Relaxed point defects in PdSeO4 (C2/c)

Each is one defect in a periodic cell, named by the atoms that it adds and removes. Nearby atoms may have rearranged, and its site needn't be the most stable one. Unless it was free, the lattice is the bulk crystal's, which may come from another functional.

As in place of one Se atom (AsO32Pd8Se7, charge -1), loosely relaxed in r2SCAN:
48
Lattice="-1.07 5.9179 7.8404 1.07 5.9179 -7.8404 -7.9431 5.9179 -0.1106" pbc="T T T"
As 0.801 6.32 -5.879
Se -3.151 9.309 -5.945
O -1.774 8.412 -5.682
O -5.725 11.33 -5.711
O -3.468 10.254 -4.607
O 0.463 7.266 -4.493
Pd -1.436 7.392 -3.964
Pd -5.409 10.366 -4.024
O -3.389 7.509 -3.362
O -7.338 10.44 -3.407
O -5.075 9.357 -2.286
O -1.1 6.394 -2.246
Se -7.662 11.416 -2.094
Se -3.705 8.449 -2.014
O -2.324 3.431 -1.751
O -6.313 6.396 -1.787
O -6.279 12.306 -1.793
O -2.329 9.351 -1.747
O -4.023 7.509 -0.668
O -4.022 13.42 -0.675
O -0.049 4.568 -0.626
O -0.07 10.438 -0.625
Pd -5.976 7.394 -0.069
Pd -5.948 13.315 -0.083
Pd -1.974 4.442 -0.043
Pd -2 10.358 -0.006
O -3.902 4.323 0.538
O -7.875 7.271 0.466
O -7.877 13.216 0.511
O -3.94 10.25 0.573
O -5.601 14.323 1.623
O -1.643 5.454 1.67
O -5.632 8.409 1.652
O -1.68 11.322 1.679
Se -4.256 9.308 1.913
Se -0.267 6.352 1.959
O -6.833 11.375 2.139
O -2.877 8.402 2.186
O -0.605 7.297 3.296
O -4.573 10.243 3.268
Pd -2.532 7.394 3.892
Pd -6.502 10.359 3.85
O -8.426 10.483 4.435
O -4.459 7.502 4.483
O -2.206 6.377 5.599
O -6.156 9.348 5.559
Se -4.774 8.449 5.824
Se -0.817 5.495 5.902

As in place of one Se atom (AsO32Pd8Se7, charge +1, atomic moments summing to 1.9 μB), loosely relaxed in r2SCAN:
48
Lattice="-1.07 5.9179 7.8404 1.07 5.9179 -7.8404 -7.9431 5.9179 -0.1106" pbc="T T T"
As 0.799 6.338 -5.882
Se -3.151 9.298 -5.948
O -1.76 8.415 -5.677
O -5.758 11.277 -5.72
O -3.475 10.239 -4.604
O 0.458 7.272 -4.497
Pd -1.437 7.391 -3.968
Pd -5.406 10.376 -4.029
O -3.377 7.527 -3.358
O -7.328 10.463 -3.427
O -1.111 6.383 -2.257
O -5.069 9.39 -2.294
Se -7.659 11.42 -2.095
Se -3.703 8.466 -2.015
O -6.299 6.386 -1.776
O -6.287 12.321 -1.799
O -2.319 3.424 -1.748
O -2.33 9.382 -1.737
O -4.03 7.527 -0.672
O -4.026 13.423 -0.671
O -0.053 4.56 -0.641
O -0.082 10.465 -0.606
Pd -5.971 7.392 -0.065
Pd -5.948 13.311 -0.082
Pd -1.972 4.438 -0.043
Pd -2.005 10.37 -0.001
O -3.896 4.321 0.544
O -7.866 7.276 0.467
O -7.873 13.204 0.507
O -3.937 10.234 0.568
O -5.645 8.41 1.648
O -5.596 14.309 1.626
O -1.646 5.451 1.667
O -1.661 11.285 1.681
Se -4.256 9.297 1.917
Se -0.267 6.347 1.96
O -6.831 11.371 2.143
O -2.879 8.393 2.185
O -0.608 7.286 3.301
O -4.58 10.241 3.262
Pd -2.531 7.392 3.892
Pd -6.504 10.355 3.852
O -8.423 10.476 4.449
O -4.455 7.505 4.479
O -2.198 6.393 5.605
O -6.16 9.342 5.558
Se -4.774 8.447 5.825
Se -0.819 5.502 5.902

As in place of one Se atom (AsO32Pd8Se7, atomic moments summing to 0.9 μB), loosely relaxed in r2SCAN:
48
Lattice="-1.07 5.9179 7.8404 1.07 5.9179 -7.8404 -7.9431 5.9179 -0.1106" pbc="T T T"
Se -3.146 9.305 -5.954
As 0.801 6.333 -5.889
O -1.755 8.426 -5.677
O -5.758 11.272 -5.728
O -3.472 10.248 -4.612
O 0.469 7.266 -4.503
Pd -1.431 7.395 -3.973
Pd -5.404 10.377 -4.036
O -3.377 7.534 -3.363
O -7.326 10.456 -3.426
O -1.108 6.383 -2.268
O -5.063 9.4 -2.294
Se -7.659 11.419 -2.099
Se -3.699 8.474 -2.021
O -2.321 3.431 -1.758
O -6.303 6.389 -1.781
O -6.287 12.321 -1.807
O -2.326 9.388 -1.749
O -4.026 7.535 -0.679
O -4.021 13.424 -0.678
O -0.049 4.56 -0.645
O -0.079 10.458 -0.616
Pd -1.973 4.444 -0.053
Pd -5.975 7.397 -0.075
Pd -5.945 13.313 -0.087
Pd -2.003 10.374 -0.01
O -3.899 4.327 0.538
O -7.874 7.265 0.455
O -7.872 13.211 0.504
O -3.935 10.241 0.565
O -5.645 8.416 1.635
O -5.586 14.307 1.625
O -1.643 5.451 1.659
O -1.661 11.283 1.677
Se -4.258 9.303 1.911
Se -0.267 6.349 1.954
O -6.832 11.374 2.139
O -2.886 8.39 2.173
O -0.609 7.293 3.292
O -4.577 10.246 3.256
Pd -6.502 10.362 3.85
Pd -2.534 7.393 3.884
O -8.425 10.476 4.443
O -4.459 7.505 4.475
O -2.198 6.391 5.599
O -6.156 9.349 5.554
Se -4.773 8.452 5.819
Se -0.819 5.501 5.894
